Relaxed structures from a DFT study of Bi in place of Ba at the 180° domain wall on (100) in tetragonal BaTiO3

They can include metastable forms and reference structures, such as a clean host or a free molecule. Learned potentials proposed many of the starting structures, and made any amorphous part.

The defect with the wall at one place (Ba35BiO108Ti36, charge +1), relaxed in r2SCAN+rVV10:
180
Lattice="8.3186 0 0 0 7.8106 0 -0.0004 0 35.1627" pbc="T T T"
Ba 4.138 0.02 0.002
Ba 8.303 0.02 0.001
O 2.062 1.971 0.004
O 6.221 1.971 0.006
Ba 4.138 3.925 0.002
Ba 8.303 3.925 0.001
O 2.062 5.877 0.004
O 6.221 5.877 0.006
Ti 6.091 1.972 1.948
Ti 6.091 5.878 1.948
O 2.112 0.019 1.958
O 6.272 0.019 1.961
O 0.099 1.972 1.962
Ti 1.929 1.972 1.956
O 4.263 1.972 1.962
O 2.112 3.924 1.957
O 6.272 3.924 1.962
O 0.099 5.877 1.962
Ti 1.929 5.878 1.956
O 4.263 5.877 1.962
Ba 4.082 0.019 3.907
Ba 8.248 0.019 3.909
O 2.109 1.972 3.916
O 6.27 1.971 3.923
Ba 4.082 3.925 3.907
Ba 8.248 3.924 3.909
O 2.109 5.877 3.916
O 6.27 5.878 3.923
Ti 6.089 1.972 5.842
Ti 6.089 5.877 5.842
O 2.108 0.019 5.87
O 6.27 0.019 5.882
O 0.102 1.971 5.87
Ti 1.926 1.971 5.86
O 4.266 1.972 5.868
O 2.108 3.924 5.871
O 6.27 3.924 5.879
O 0.102 5.877 5.87
Ti 1.926 5.877 5.86
O 4.266 5.877 5.868
Ba 4.083 0.019 7.81
Ba 8.253 0.019 7.814
O 2.114 1.972 7.825
O 6.273 1.975 7.84
Ba 4.082 3.924 7.811
Ba 8.254 3.924 7.814
O 2.114 5.878 7.825
O 6.273 5.873 7.84
Ti 6.096 1.972 9.736
Ti 6.096 5.876 9.736
O 2.116 0.02 9.778
O 6.274 0.019 9.795
O 0.104 1.974 9.777
Ti 1.93 1.97 9.769
O 4.272 1.974 9.781
O 2.112 3.925 9.779
O 6.277 3.924 9.809
O 0.104 5.875 9.776
Ti 1.93 5.877 9.769
O 4.272 5.875 9.781
Ba 4.079 0.018 11.71
Ba 8.275 0.018 11.719
O 2.109 1.972 11.734
Ba 4.057 3.924 11.716
Ba 8.287 3.924 11.718
O 2.109 5.878 11.734
O 6.29 1.96 11.759
O 6.29 5.888 11.759
Ti 6.112 2.005 13.624
Ti 6.112 5.842 13.623
O 2.152 0.019 13.663
O 0.096 1.941 13.706
Ti 1.91 1.944 13.702
O 4.306 1.965 13.69
O 2.097 3.925 13.679
O 6.289 3.924 13.74
O 0.096 5.908 13.707
Ti 1.91 5.902 13.703
O 4.306 5.884 13.69
O 6.386 0.019 13.772
Ba 4.048 0.018 15.627
Bi 7.744 0.018 15.628
O 6.397 1.862 15.627
O 2.158 1.991 15.627
Ba 4.068 3.924 15.627
Ba 8.292 3.923 15.627
O 2.158 5.86 15.627
O 6.397 5.987 15.627
O 6.384 0.019 17.482
O 0.094 1.94 17.547
O 6.288 3.924 17.515
O 0.094 5.909 17.547
O 2.151 0.019 17.591
Ti 1.908 1.944 17.552
O 4.304 1.965 17.564
Ti 6.109 2.005 17.631
O 2.095 3.925 17.575
Ti 6.109 5.842 17.631
Ti 1.908 5.902 17.552
O 4.304 5.883 17.565
Ba 4.076 0.019 19.546
Ba 8.271 0.019 19.536
O 2.103 1.971 19.52
O 6.285 1.96 19.495
Ba 4.053 3.924 19.539
Ba 8.283 3.924 19.537
O 2.103 5.878 19.52
O 6.286 5.889 19.495
O 6.276 3.924 21.449
O 2.114 0.019 21.48
O 6.273 0.019 21.463
O 0.097 1.974 21.476
Ti 1.928 1.97 21.487
O 4.266 1.973 21.47
Ti 6.096 1.973 21.52
O 2.11 3.925 21.479
O 0.096 5.875 21.477
Ti 1.928 5.878 21.487
O 4.266 5.875 21.47
Ti 6.096 5.877 21.52
Ba 4.131 0.019 23.445
Ba 8.302 0.019 23.448
O 2.061 1.971 23.431
O 6.22 1.975 23.418
Ba 4.13 3.925 23.444
Ba 8.303 3.925 23.448
O 2.061 5.877 23.432
O 6.22 5.873 23.418
O 2.009 0.019 25.386
O 6.166 0.018 25.374
Ti 2.193 1.973 25.403
O 4.023 1.972 25.394
Ti 6.349 1.974 25.42
O 8.177 1.972 25.395
O 2.009 3.924 25.386
O 6.166 3.924 25.378
Ti 2.193 5.878 25.403
O 4.023 5.877 25.394
Ti 6.349 5.878 25.421
O 8.177 5.877 25.395
O 2.014 1.971 27.344
O 6.173 1.97 27.338
O 2.014 5.877 27.344
O 6.173 5.877 27.338
Ba 0.042 0.02 27.355
Ba 4.194 0.02 27.352
Ba 0.042 3.925 27.355
Ba 4.194 3.925 27.352
O 2.018 0.019 29.299
O 6.175 0.018 29.295
Ti 2.2 1.973 29.308
O 4.024 1.972 29.301
Ti 6.357 1.974 29.315
O 8.179 1.972 29.302
O 2.018 3.924 29.299
O 6.176 3.924 29.295
Ti 2.2 5.879 29.307
O 4.024 5.877 29.301
Ti 6.357 5.879 29.315
O 8.179 5.877 29.302
Ba 0.042 0.02 31.259
Ba 4.196 0.02 31.258
O 2.015 1.971 31.254
O 6.174 1.971 31.252
Ba 0.042 3.925 31.259
Ba 4.196 3.925 31.258
O 2.015 5.877 31.254
O 6.174 5.876 31.252
O 2.012 0.019 33.212
O 6.17 0.019 33.213
Ti 2.195 1.973 33.21
O 4.024 1.972 33.207
Ti 6.352 1.973 33.21
O 8.18 1.972 33.207
O 2.012 3.924 33.212
O 6.17 3.924 33.213
Ti 2.195 5.878 33.21
O 4.024 5.877 33.207
Ti 6.352 5.878 33.21
O 8.18 5.877 33.207
